Relaxed structures from a DFT study of the reaction S-H* + Hf(NMe2)4 → S-Hf(NMe2)3* + HNMe2 (first ligand exchange) on Ge(100)-(2×1), with one SH and one H on each dimer, and every SH on the same side of the row

They can include metastable forms and reference structures, such as a clean host or a free molecule. Learned potentials proposed many of the starting structures, and made any amorphous part.

A slab (Ge56H24S4), relaxed in r2SCAN+rVV10 with the first 32 atoms held:
84
Lattice="11.3135 0 0 0 11.3135 0 0 0 30" pbc="T T F"
H 3.677 0.849 6.008
H 9.332 0.846 6.002
H 4.809 1.98 6.006
H 10.468 1.982 6.001
H 0.847 3.673 6.001
H 6.505 3.678 6.008
H 1.982 4.81 6.002
H 7.637 4.81 6.006
H 3.674 6.501 6
H 9.333 6.506 6.008
H 4.812 7.637 6.001
H 10.465 7.64 6.005
H 0.85 9.334 6.009
H 6.503 9.33 6.001
H 1.98 10.467 6.006
H 7.641 10.466 6
Ge 2.828 0 6.938
Ge 8.485 0 6.938
Ge 0 2.828 6.938
Ge 5.657 2.828 6.938
Ge 2.828 5.657 6.938
Ge 8.485 5.657 6.938
Ge 0 8.485 6.938
Ge 5.657 8.485 6.938
Ge 1.414 1.414 8.353
Ge 7.071 1.414 8.353
Ge 4.243 4.243 8.353
Ge 9.899 4.243 8.353
Ge 1.414 7.071 8.353
Ge 7.071 7.071 8.353
Ge 4.243 9.899 8.353
Ge 9.899 9.899 8.353
Ge 11.292 0.022 9.762
Ge 2.806 2.85 9.761
Ge 8.508 2.806 9.756
Ge 0.022 5.634 9.756
Ge 5.634 5.679 9.761
Ge 2.848 8.466 9.757
Ge 8.463 8.507 9.76
Ge 5.677 11.293 9.757
Ge 4.243 1.413 11.088
Ge 7.073 4.24 11.084
Ge 9.903 7.071 11.084
Ge 1.417 9.901 11.09
Ge 9.897 1.417 11.254
Ge 1.412 4.243 11.253
Ge 4.237 7.075 11.251
Ge 7.068 9.902 11.251
Ge 5.667 2.819 12.45
Ge 8.496 5.648 12.446
Ge 0.01 8.476 12.451
Ge 2.837 11.308 12.459
Ge 8.476 0.007 12.709
Ge 11.31 2.833 12.715
Ge 2.82 5.665 12.71
Ge 5.645 8.495 12.708
Ge 1.494 1.339 13.998
Ge 6.985 1.485 14.022
Ge 4.315 4.164 13.982
Ge 9.827 4.327 14.02
Ge 7.148 6.998 13.975
Ge 1.333 7.149 14.025
Ge 9.976 9.825 13.98
Ge 4.166 9.983 14.028
Ge 6.21 5.109 15.227
Ge 9.008 7.965 15.239
Ge 5.126 0.531 15.295
Ge 3.351 2.314 15.263
Ge 7.974 3.338 15.271
Ge 10.785 6.187 15.291
Ge 2.299 9.014 15.279
Ge 0.52 10.791 15.256
H 5.495 0.169 16.74
H 8.313 3.003 16.731
H 11.139 5.829 16.741
H 2.659 8.649 16.73
H 4.93 6.574 17.151
S 11.264 0.21 17.292
S 2.653 2.959 17.288
S 8.39 8.733 17.256
S 5.789 5.569 17.404
H 3.708 3.78 17.485
H 7.791 7.584 17.631
H 10.627 10.388 17.643

A slab (C8Ge56H48HfN4S4), relaxed in r2SCAN+rVV10 with the first 32 atoms held:
121
Lattice="11.3135 0 0 0 11.3135 0 0 0 30" pbc="T T F"
H 3.677 0.849 6.008
H 9.332 0.846 6.002
H 4.809 1.98 6.006
H 10.468 1.982 6.001
H 0.847 3.673 6.001
H 6.505 3.678 6.008
H 1.982 4.81 6.002
H 7.637 4.81 6.006
H 3.674 6.501 6
H 9.333 6.506 6.008
H 4.812 7.637 6.001
H 10.465 7.64 6.005
H 0.85 9.334 6.009
H 6.503 9.33 6.001
H 1.98 10.467 6.006
H 7.641 10.466 6
Ge 2.828 0 6.938
Ge 8.485 0 6.938
Ge 0 2.828 6.938
Ge 5.657 2.828 6.938
Ge 2.828 5.657 6.938
Ge 8.485 5.657 6.938
Ge 0 8.485 6.938
Ge 5.657 8.485 6.938
Ge 1.414 1.414 8.353
Ge 7.071 1.414 8.353
Ge 4.243 4.243 8.353
Ge 9.899 4.243 8.353
Ge 1.414 7.071 8.353
Ge 7.071 7.071 8.353
Ge 4.243 9.899 8.353
Ge 9.899 9.899 8.353
Ge 11.292 0.022 9.764
Ge 8.509 2.804 9.754
Ge 2.806 2.85 9.762
Ge 0.026 5.632 9.756
Ge 5.633 5.68 9.762
Ge 2.846 8.468 9.757
Ge 8.462 8.508 9.759
Ge 5.675 11.293 9.756
Ge 4.237 1.407 11.088
Ge 7.068 4.231 11.08
Ge 9.909 7.074 11.078
Ge 1.422 9.908 11.095
Ge 7.065 9.901 11.249
Ge 9.9 1.421 11.256
Ge 1.414 4.245 11.258
Ge 4.232 7.074 11.251
Ge 5.655 2.817 12.448
Ge 8.503 5.64 12.428
Ge 2.829 0.006 12.474
Ge 0.013 8.478 12.451
Ge 8.473 0.008 12.703
Ge 0.012 2.822 12.721
Ge 2.828 5.661 12.72
Ge 5.633 8.502 12.707
Ge 7.148 6.99 13.943
Ge 1.524 1.369 14.032
Ge 6.966 1.471 14.014
Ge 4.287 4.122 13.992
Ge 9.833 4.325 14.007
Ge 1.341 7.159 14.028
Ge 9.984 9.84 13.977
Ge 4.163 9.993 14.04
Ge 7.981 3.322 15.245
Ge 6.193 5.099 15.174
Ge 9.015 7.951 15.207
Ge 5.089 0.564 15.308
Ge 10.796 6.178 15.289
Ge 2.287 9.032 15.289
Ge 0.514 10.82 15.263
Ge 3.298 2.377 15.421
H 5.544 0.111 16.717
H 8.364 2.945 16.686
H 11.15 5.827 16.742
H 2.647 8.666 16.741
H 7.631 9.6 16.884
S 5.433 5.954 17.178
S 11.171 0.139 17.318
S 2.638 3.05 17.333
H 6.388 6.916 17.27
S 8.348 8.544 17.317
H 10.338 10.398 17.456
H 8.128 4.86 17.957
H 6.571 3.037 18.098
H 9.299 6.118 18.355
H 5.662 1.613 18.625
H 4.304 3.522 18.562
H 2.978 7.258 18.694
C 8.689 5.308 18.779
C 6.055 2.582 18.945
H 4.759 9.014 18.877
H 9.385 4.549 19.166
N 4.955 3.461 19.388
H 3.16 5.777 19.622
C 3.323 6.868 19.66
H 6.769 2.427 19.757
N 7.799 5.806 19.808
Hf 5.808 5.494 19.944
N 4.72 7.175 19.901
C 5.018 8.585 19.856
H 3.713 1.875 20.025
H 6.084 8.75 20.026
C 4.148 2.793 20.43
H 9.061 7.386 20.409
H 2.673 7.263 20.452
H 4.455 9.142 20.618
H 3.338 3.45 20.744
C 8.534 6.523 20.835
H 4.773 2.568 21.293
H 9.286 5.878 21.315
H 7.858 6.884 21.613
H 7.398 3.844 21.844
N 5.724 5.118 21.945
H 4.107 6.351 22.447
C 6.662 4.206 22.568
C 4.78 5.63 22.913
H 6.16 3.33 23.009
H 7.217 4.697 23.382
H 4.171 4.825 23.355
H 5.294 6.134 23.746

A slab (C8Ge56H48HfN4S4), relaxed in r2SCAN+rVV10 with the first 32 atoms held:
121
Lattice="11.3135 0 0 0 11.3135 0 0 0 30" pbc="T T F"
H 3.677 0.849 6.008
H 9.332 0.846 6.002
H 4.809 1.98 6.006
H 10.468 1.982 6.001
H 0.847 3.673 6.001
H 6.505 3.678 6.008
H 1.982 4.81 6.002
H 7.637 4.81 6.006
H 3.674 6.501 6
H 9.333 6.506 6.008
H 4.812 7.637 6.001
H 10.465 7.64 6.005
H 0.85 9.334 6.009
H 6.503 9.33 6.001
H 1.98 10.467 6.006
H 7.641 10.466 6
Ge 2.828 0 6.938
Ge 8.485 0 6.938
Ge 0 2.828 6.938
Ge 5.657 2.828 6.938
Ge 2.828 5.657 6.938
Ge 8.485 5.657 6.938
Ge 0 8.485 6.938
Ge 5.657 8.485 6.938
Ge 1.414 1.414 8.353
Ge 7.071 1.414 8.353
Ge 4.243 4.243 8.353
Ge 9.899 4.243 8.353
Ge 1.414 7.071 8.353
Ge 7.071 7.071 8.353
Ge 4.243 9.899 8.353
Ge 9.899 9.899 8.353
Ge 11.291 0.022 9.765
Ge 8.507 2.802 9.754
Ge 2.807 2.85 9.762
Ge 0.03 5.631 9.751
Ge 5.632 5.68 9.763
Ge 2.843 8.468 9.757
Ge 8.462 8.509 9.759
Ge 5.674 11.297 9.758
Ge 4.235 1.411 11.096
Ge 7.073 4.234 11.08
Ge 9.916 7.073 11.067
Ge 1.409 9.896 11.097
Ge 9.894 1.417 11.258
Ge 1.418 4.244 11.256
Ge 4.232 7.077 11.251
Ge 7.064 9.907 11.25
Ge 8.519 5.639 12.412
Ge 5.661 2.823 12.458
Ge -0.001 8.473 12.46
Ge 2.83 11.3 12.467
Ge 8.479 -0.001 12.716
Ge 0.001 2.833 12.713
Ge 2.814 5.675 12.721
Ge 5.643 8.495 12.702
Ge 7.197 7.014 13.909
Ge 1.48 1.33 14.005
Ge 6.979 1.481 14.023
Ge 4.315 4.174 13.995
Ge 9.846 4.346 14.009
Ge 1.319 7.151 14.041
Ge 9.947 9.794 13.994
Ge 4.158 9.973 14.038
Ge 7.995 3.34 15.244
Ge 6.239 5.153 15.165
Ge 5.122 0.523 15.308
Ge 3.337 2.318 15.262
Ge 10.751 6.22 15.306
Ge 8.938 7.991 15.335
Ge 2.281 9.022 15.292
Ge 0.482 10.782 15.26
H 5.5 0.131 16.745
H 8.382 2.966 16.685
H 11.15 5.806 16.736
H 2.64 8.661 16.744
S 5.555 6.154 17.12
H 6.509 7.194 17.072
S 2.446 2.989 17.222
S 11.108 0.064 17.315
S 8.139 8.621 17.255
H 10.116 10.454 17.342
H 3.514 3.688 17.668
H 6.42 3.216 17.863
H 5.102 2.073 18.132
H 8.305 4.631 18.163
C 5.846 2.702 18.638
H 7.953 6.926 18.59
H 9.761 5.395 18.816
H 4.301 8.652 18.764
C 8.732 5.105 19.047
H 2.387 7.085 19.106
H 6.531 2.023 19.172
N 7.924 6.284 19.415
N 5.212 3.651 19.531
H 5.828 8.311 19.568
C 4.735 8.26 19.695
Hf 5.791 5.571 19.827
H 8.745 4.388 19.871
H 3.508 2.481 19.964
C 2.87 6.761 20.039
N 4.304 6.902 19.958
H 2.599 5.716 20.21
H 9.537 7.425 20.169
C 4.338 2.981 20.48
C 8.57 7.042 20.505
H 4.472 8.945 20.513
H 7.942 7.888 20.787
H 2.45 7.362 20.857
H 4.882 2.217 21.054
H 3.919 3.696 21.193
H 8.698 6.398 21.373
H 7.093 3.477 21.569
N 6.229 5.379 21.818
C 6.95 4.238 22.342
H 5.393 7.186 22.472
H 7.943 4.514 22.733
C 5.976 6.35 22.861
H 6.404 3.766 23.173
H 6.91 6.752 23.286
H 5.415 5.904 23.696

A slab (C8Ge56H48HfN4S4), relaxed in r2SCAN+rVV10 with the first 32 atoms held:
121
Lattice="11.3135 0 0 0 11.3135 0 0 0 30" pbc="T T F"
H 3.677 0.849 6.008
H 9.332 0.846 6.002
H 4.809 1.98 6.006
H 10.468 1.982 6.001
H 0.847 3.673 6.001
H 6.505 3.678 6.008
H 1.982 4.81 6.002
H 7.637 4.81 6.006
H 3.674 6.501 6
H 9.333 6.506 6.008
H 4.812 7.637 6.001
H 10.465 7.64 6.005
H 0.85 9.334 6.009
H 6.503 9.33 6.001
H 1.98 10.467 6.006
H 7.641 10.466 6
Ge 2.828 0 6.938
Ge 8.485 0 6.938
Ge 0 2.828 6.938
Ge 5.657 2.828 6.938
Ge 2.828 5.657 6.938
Ge 8.485 5.657 6.938
Ge 0 8.485 6.938
Ge 5.657 8.485 6.938
Ge 1.414 1.414 8.353
Ge 7.071 1.414 8.353
Ge 4.243 4.243 8.353
Ge 9.899 4.243 8.353
Ge 1.414 7.071 8.353
Ge 7.071 7.071 8.353
Ge 4.243 9.899 8.353
Ge 9.899 9.899 8.353
Ge 11.292 0.023 9.762
Ge 8.508 2.807 9.757
Ge 2.804 2.851 9.76
Ge 0.022 5.634 9.756
Ge 5.636 5.679 9.762
Ge 2.848 8.466 9.757
Ge 8.464 8.505 9.761
Ge 5.677 11.293 9.755
Ge 4.242 1.413 11.083
Ge 7.076 4.242 11.088
Ge 9.903 7.067 11.086
Ge 1.418 9.901 11.089
Ge 7.067 9.9 11.248
Ge 9.898 1.418 11.254
Ge 1.41 4.244 11.253
Ge 4.238 7.074 11.251
Ge 5.661 2.822 12.446
Ge 0.009 8.478 12.448
Ge 8.501 5.644 12.458
Ge 2.841 11.308 12.456
Ge 8.475 0.005 12.703
Ge 11.311 2.833 12.718
Ge 2.819 5.665 12.709
Ge 5.645 8.494 12.709
Ge 1.498 1.338 13.992
Ge 6.98 1.481 14.008
Ge 4.308 4.161 13.983
Ge 9.83 4.319 14.039
Ge 7.148 7.001 13.981
Ge 1.333 7.15 14.02
Ge 9.972 9.824 13.977
Ge 4.166 9.981 14.03
Ge 6.207 5.107 15.219
Ge 9.01 7.967 15.245
Ge 0.52 10.791 15.243
Ge 5.13 0.528 15.294
Ge 3.353 2.307 15.268
Ge 7.958 3.329 15.264
Ge 10.788 6.192 15.291
Ge 2.296 9.013 15.281
H 5.51 0.169 16.737
H 8.246 2.983 16.73
H 11.155 5.869 16.746
H 2.651 8.65 16.735
H 4.968 6.541 17.211
S 11.297 0.273 17.26
S 2.666 2.967 17.308
S 8.429 8.727 17.277
S 5.834 5.531 17.414
H 3.727 3.771 17.532
H 10.288 3.027 17.642
H 7.829 7.577 17.651
H 10.725 10.446 17.696
H 0.219 4.111 18.247
C 10.611 3.594 18.53
H 9.845 4.363 18.728
H 2.986 5.895 18.801
H 3.639 11.248 18.77
H 1.279 5.738 19.24
H 9.204 1.422 19.321
H 1.483 10.302 19.498
H 4.253 1.389 19.558
C 2.297 5.636 19.622
C 3.663 0.486 19.725
N 10.824 2.739 19.676
H 4.652 4.283 19.965
C 9.607 2.088 20.1
N 2.531 4.305 20.12
N 2.331 0.808 20.175
H 8.82 2.822 20.333
Hf 1.409 2.61 20.418
H 2.438 6.393 20.408
C 1.549 10.924 20.403
H 4.198 11.169 20.452
C 3.848 4.165 20.709
H 0.526 11.176 20.705
H 9.786 1.494 20.998
H 3.971 3.171 21.162
H 1.982 10.303 21.202
H 4.02 4.902 21.506
H 11.298 4.341 22.241
N 1.032 2.524 22.415
H 2.025 0.763 22.951
C 0.314 3.634 23.009
C 1.466 1.577 23.414
H 10.728 3.292 23.545
H 0.934 4.189 23.729
H 0.614 1.142 23.959
H 2.117 2.049 24.167

A slab (Ge56H24S4), relaxed in r2SCAN+rVV10 with the first 32 atoms held:
84
Lattice="11.3135 0 0 0 11.3135 0 0 0 30" pbc="T T F"
H 3.677 0.849 6.008
H 9.332 0.846 6.002
H 4.809 1.98 6.006
H 10.468 1.982 6.001
H 0.847 3.673 6.001
H 6.505 3.678 6.008
H 1.982 4.81 6.002
H 7.637 4.81 6.006
H 3.674 6.502 6
H 9.333 6.506 6.008
H 4.812 7.638 6.001
H 10.465 7.64 6.005
H 0.85 9.334 6.009
H 6.503 9.33 6.001
H 1.98 10.467 6.006
H 7.641 10.466 6
Ge 2.828 0 6.938
Ge 8.485 0 6.938
Ge 0 2.828 6.938
Ge 5.657 2.828 6.938
Ge 2.828 5.657 6.938
Ge 8.485 5.657 6.938
Ge 0 8.485 6.938
Ge 5.657 8.485 6.938
Ge 1.414 1.414 8.353
Ge 7.071 1.414 8.353
Ge 4.243 4.243 8.353
Ge 9.899 4.243 8.353
Ge 1.414 7.071 8.353
Ge 7.071 7.071 8.353
Ge 4.243 9.899 8.353
Ge 9.899 9.899 8.353
Ge 11.291 0.022 9.761
Ge 8.506 2.807 9.756
Ge 2.807 2.851 9.761
Ge 0.021 5.636 9.756
Ge 5.635 5.679 9.761
Ge 2.849 8.464 9.756
Ge 8.463 8.507 9.761
Ge 5.678 11.293 9.756
Ge 4.246 1.414 11.087
Ge 7.074 4.243 11.086
Ge 9.903 7.072 11.087
Ge 1.417 9.899 11.086
Ge 9.895 1.416 11.251
Ge 1.41 4.244 11.252
Ge 4.238 7.073 11.252
Ge 7.067 9.901 11.252
Ge 5.668 2.821 12.451
Ge 8.496 5.65 12.451
Ge 0.011 8.478 12.452
Ge 2.84 11.306 12.451
Ge 8.475 0.007 12.71
Ge 11.304 2.835 12.709
Ge 2.819 5.664 12.71
Ge 5.647 8.492 12.71
Ge 1.489 1.338 13.98
Ge 6.993 1.494 14.024
Ge 4.318 4.168 13.981
Ge 9.821 4.322 14.022
Ge 7.146 6.995 13.982
Ge 1.336 7.151 14.024
Ge 9.975 9.824 13.982
Ge 4.165 9.979 14.025
Ge 3.358 2.302 15.24
Ge 6.189 5.129 15.243
Ge 9.018 7.957 15.242
Ge 0.533 10.787 15.243
Ge 5.133 0.525 15.286
Ge 7.963 3.351 15.284
Ge 10.791 6.179 15.284
Ge 2.306 9.009 15.286
H 5.485 0.175 16.738
H 8.32 2.999 16.735
H 11.142 5.826 16.736
H 2.657 8.657 16.738
S 11.303 0.248 17.28
S 2.807 3.08 17.274
S 5.645 5.905 17.279
S 8.474 8.732 17.279
H 2.319 1.907 17.725
H 5.148 4.734 17.726
H 7.981 7.56 17.726
H 10.807 10.391 17.727

A slab (C6Ge56H41HfN3S4), relaxed in r2SCAN+rVV10 with the first 32 atoms held:
111
Lattice="11.3135 0 0 0 11.3135 0 0 0 30" pbc="T T F"
H 3.677 0.849 6.008
H 9.332 0.846 6.002
H 4.809 1.98 6.006
H 10.468 1.982 6.001
H 0.847 3.673 6.001
H 6.505 3.678 6.008
H 1.982 4.81 6.002
H 7.637 4.81 6.006
H 3.674 6.501 6
H 9.333 6.506 6.008
H 4.812 7.637 6.001
H 10.465 7.64 6.005
H 0.85 9.334 6.009
H 6.503 9.33 6.001
H 1.98 10.467 6.006
H 7.641 10.466 6
Ge 2.828 0 6.938
Ge 8.485 0 6.938
Ge 0 2.828 6.938
Ge 5.657 2.828 6.938
Ge 2.828 5.657 6.938
Ge 8.485 5.657 6.938
Ge 0 8.485 6.938
Ge 5.657 8.485 6.938
Ge 1.414 1.414 8.353
Ge 7.071 1.414 8.353
Ge 4.243 4.243 8.353
Ge 9.899 4.243 8.353
Ge 1.414 7.071 8.353
Ge 7.071 7.071 8.353
Ge 4.243 9.899 8.353
Ge 9.899 9.899 8.353
Ge 11.292 0.022 9.763
Ge 8.513 2.804 9.754
Ge 2.804 2.851 9.761
Ge 0.02 5.636 9.759
Ge 5.633 5.681 9.76
Ge 2.845 8.47 9.761
Ge 8.465 8.505 9.762
Ge 5.677 11.288 9.754
Ge 4.238 1.406 11.079
Ge 7.082 4.244 11.073
Ge 9.903 7.071 11.093
Ge 1.412 9.905 11.1
Ge 9.905 1.418 11.258
Ge 1.406 4.242 11.256
Ge 4.234 7.074 11.252
Ge 7.069 9.899 11.25
Ge 5.676 2.811 12.418
Ge 2.828 0.007 12.469
Ge 8.492 5.646 12.452
Ge 0.008 8.478 12.465
Ge 8.483 0.004 12.704
Ge 11.308 2.839 12.732
Ge 2.812 5.662 12.71
Ge 5.647 8.49 12.706
Ge 4.348 4.169 13.939
Ge 1.493 1.35 14.036
Ge 7.002 1.5 13.996
Ge 9.812 4.327 14.037
Ge 7.126 6.975 13.976
Ge 1.331 7.147 14.04
Ge 9.972 9.826 13.997
Ge 4.162 9.978 14.015
Ge 3.426 2.307 15.232
Ge 8.966 7.972 15.242
Ge 5.173 0.503 15.268
Ge 7.943 3.352 15.282
Ge 6.16 5.127 15.275
Ge 10.763 6.2 15.3
Ge 2.312 9.008 15.293
Ge 0.528 10.78 15.276
H 5.57 0.106 16.686
H 8.304 2.952 16.721
H 2.679 8.649 16.741
H 11.127 5.833 16.75
H 2.677 4.319 16.965
S 5.469 5.798 17.247
S 8.277 8.736 17.239
S 11.295 0.187 17.333
S 2.979 3.069 17.36
H 7.45 7.69 17.476
H 10.658 10.366 17.684
H 8.165 5.305 18.076
H 7.165 0.388 18.231
H 4.81 11.21 18.533
H 7.814 1.927 18.826
N 5.71 1.786 18.877
Hf 5.401 3.821 18.874
H 3.689 1.162 19.04
C 7.031 1.184 18.979
H 9.204 4.22 19.02
C 8.375 4.943 19.084
C 4.704 0.783 19.176
N 7.194 4.35 19.669
H 8.733 5.796 19.68
H 7.183 0.722 19.966
H 4.792 0.43 20.215
N 4.107 4.354 20.325
H 2.889 2.647 20.468
H 5.145 6.178 20.501
H 2.058 4.172 20.794
H 3.402 6.293 20.793
C 3.006 3.631 20.922
C 4.288 5.659 20.938
C 7.446 3.934 21.038
H 8.261 3.197 21.094
H 6.556 3.475 21.477
H 7.731 4.789 21.668
H 3.161 3.49 22
H 4.463 5.57 22.02

A slab (C6Ge56H41HfN3S4), relaxed in r2SCAN+rVV10 with the first 32 atoms held:
111
Lattice="11.3135 0 0 0 11.3135 0 0 0 30" pbc="T T F"
H 3.677 0.849 6.008
H 9.332 0.846 6.002
H 4.809 1.98 6.006
H 10.468 1.982 6.001
H 0.847 3.673 6.001
H 6.505 3.678 6.008
H 1.982 4.81 6.002
H 7.637 4.81 6.006
H 3.674 6.501 6
H 9.333 6.506 6.008
H 4.812 7.637 6.001
H 10.465 7.64 6.005
H 0.85 9.334 6.009
H 6.503 9.33 6.001
H 1.98 10.467 6.006
H 7.641 10.466 6
Ge 2.828 0 6.938
Ge 8.485 0 6.938
Ge 0 2.828 6.938
Ge 5.657 2.828 6.938
Ge 2.828 5.657 6.938
Ge 8.485 5.657 6.938
Ge 0 8.485 6.938
Ge 5.657 8.485 6.938
Ge 1.414 1.414 8.353
Ge 7.071 1.414 8.353
Ge 4.243 4.243 8.353
Ge 9.899 4.243 8.353
Ge 1.414 7.071 8.353
Ge 7.071 7.071 8.353
Ge 4.243 9.899 8.353
Ge 9.899 9.899 8.353
Ge 11.291 0.024 9.76
Ge 8.506 2.809 9.758
Ge 2.806 2.851 9.761
Ge 0.024 5.629 9.755
Ge 5.637 5.676 9.762
Ge 2.854 8.464 9.755
Ge 8.461 8.508 9.759
Ge 5.672 11.297 9.761
Ge 4.238 1.42 11.097
Ge 7.072 4.239 11.094
Ge 9.895 7.059 11.072
Ge 1.421 9.903 11.078
Ge 9.9 1.422 11.254
Ge 1.413 4.238 11.258
Ge 4.243 7.072 11.251
Ge 7.067 9.905 11.251
Ge 0.015 8.464 12.416
Ge 2.822 0.002 12.463
Ge 5.665 2.82 12.467
Ge 8.494 5.649 12.455
Ge 8.48 0.014 12.706
Ge 11.305 2.834 12.728
Ge 2.828 5.657 12.709
Ge 5.652 8.491 12.707
Ge 9.968 9.79 13.936
Ge 1.481 1.338 14.03
Ge 6.996 1.493 14.038
Ge 4.321 4.169 14.004
Ge 9.819 4.328 14.034
Ge 7.164 7.011 13.984
Ge 1.327 7.139 13.995
Ge 4.163 9.982 14.007
Ge 0.516 10.72 15.223
Ge 5.135 0.512 15.291
Ge 3.364 2.296 15.273
Ge 7.951 3.371 15.295
Ge 6.181 5.164 15.255
Ge 10.789 6.197 15.282
Ge 9.014 7.98 15.279
Ge 2.318 8.978 15.252
H 5.488 0.141 16.739
H 8.314 3.01 16.747
H 11.182 5.842 16.725
H 2.725 8.583 16.666
H 9.83 0.132 16.984
S 2.638 2.844 17.328
S 5.461 5.811 17.282
S 8.357 8.67 17.257
S 11.086 11.146 17.362
H 6.488 6.668 17.492
H 3.784 3.451 17.694
H 8.799 5.956 18.05
H 2.511 6.992 18.171
H 2.964 9.347 18.499
H 0.984 6.307 18.754
C 1.715 7.098 18.923
N 1.092 8.411 18.854
Hf 10.367 8.7 18.852
H 9.842 4.865 18.983
C 9.172 5.737 19.051
H 1.691 10.436 19.051
C 2.086 9.425 19.159
N 9.851 6.886 19.604
H 8.314 5.438 19.672
H 2.183 6.93 19.905
H 2.457 9.318 20.19
N 9.832 9.958 20.334
H 8.032 8.882 20.541
H 0.199 11.217 20.451
H 9.98 0.682 20.862
H 7.904 10.609 20.906
C 10.55 11.059 20.938
H 11.024 5.76 20.967
C 10.324 6.608 20.951
C 8.555 9.729 20.991
H 10.845 7.474 21.371
H 9.489 6.361 21.623
H 10.738 10.874 22.006
H 8.69 9.515 22.061

A slab (C6Ge56H41HfN3S4), relaxed in r2SCAN+rVV10 with the first 32 atoms held:
111
Lattice="11.3135 0 0 0 11.3135 0 0 0 30" pbc="T T F"
H 3.677 0.849 6.008
H 9.332 0.846 6.002
H 4.809 1.98 6.006
H 10.468 1.982 6.001
H 0.847 3.673 6.001
H 6.505 3.678 6.008
H 1.982 4.81 6.002
H 7.637 4.81 6.006
H 3.674 6.501 6
H 9.333 6.506 6.008
H 4.812 7.637 6.001
H 10.465 7.64 6.005
H 0.85 9.334 6.009
H 6.503 9.33 6.001
H 1.98 10.467 6.006
H 7.641 10.466 6
Ge 2.828 0 6.938
Ge 8.485 0 6.938
Ge 0 2.828 6.938
Ge 5.657 2.828 6.938
Ge 2.828 5.657 6.938
Ge 8.485 5.657 6.938
Ge 0 8.485 6.938
Ge 5.657 8.485 6.938
Ge 1.414 1.414 8.353
Ge 7.071 1.414 8.353
Ge 4.243 4.243 8.353
Ge 9.899 4.243 8.353
Ge 1.414 7.071 8.353
Ge 7.071 7.071 8.353
Ge 4.243 9.899 8.353
Ge 9.899 9.899 8.353
Ge 11.291 0.024 9.76
Ge 2.806 2.85 9.762
Ge 8.506 2.809 9.757
Ge 0.024 5.629 9.754
Ge 5.637 5.677 9.762
Ge 2.853 8.465 9.755
Ge 8.46 8.509 9.76
Ge 5.672 11.296 9.76
Ge 4.239 1.417 11.098
Ge 7.072 4.239 11.092
Ge 9.896 7.059 11.071
Ge 1.421 9.902 11.08
Ge 9.899 1.421 11.254
Ge 1.412 4.239 11.257
Ge 4.243 7.074 11.251
Ge 7.065 9.906 11.252
Ge 0.014 8.463 12.417
Ge 5.667 2.821 12.464
Ge 8.495 5.649 12.452
Ge 2.824 11.312 12.465
Ge 8.478 0.014 12.708
Ge 11.304 2.833 12.726
Ge 2.826 5.659 12.706
Ge 5.652 8.493 12.71
Ge 9.97 9.793 13.937
Ge 1.481 1.338 14.025
Ge 6.993 1.495 14.04
Ge 4.322 4.172 13.996
Ge 9.817 4.327 14.032
Ge 7.169 7.015 13.98
Ge 1.327 7.14 13.997
Ge 4.163 9.982 14.019
Ge 6.177 5.172 15.249
Ge 0.514 10.727 15.224
Ge 5.129 0.521 15.296
Ge 3.358 2.307 15.268
Ge 7.946 3.376 15.296
Ge 10.792 6.191 15.284
Ge 9.02 7.98 15.277
Ge 2.313 8.978 15.263
H 5.485 0.155 16.745
H 8.311 3.016 16.748
H 11.185 5.826 16.723
H 2.702 8.579 16.685
H 9.849 0.224 16.94
S 8.321 8.65 17.25
S 2.621 2.886 17.309
S 5.438 5.838 17.262
S 11.08 11.178 17.351
H 6.486 6.665 17.492
H 3.755 3.526 17.659
H 8.973 6.019 18.17
H 2.305 6.927 18.26
H 2.737 9.402 18.502
H 0.776 6.282 18.881
C 1.528 7.058 19.028
N 0.929 8.378 18.964
Hf 10.238 8.792 18.954
C 9.19 5.851 19.226
C 1.926 9.396 19.246
H 9.93 5.038 19.298
H 1.491 10.397 19.271
H 8.107 10.566 19.475
H 8.265 5.492 19.702
N 9.665 7.065 19.857
H 2.009 6.887 20.003
H 8.894 0.675 20.17
H 2.399 9.216 20.224
C 8.72 10.912 20.316
N 9.969 10.175 20.387
H 8.123 10.786 21.229
C 9.89 6.85 21.273
H 11.088 0.334 21.405
H 10.636 6.06 21.444
H 0.395 9.993 21.537
C 10.797 10.591 21.493
H 8.965 6.541 21.782
H 10.248 7.761 21.754
H 10.269 10.475 22.45
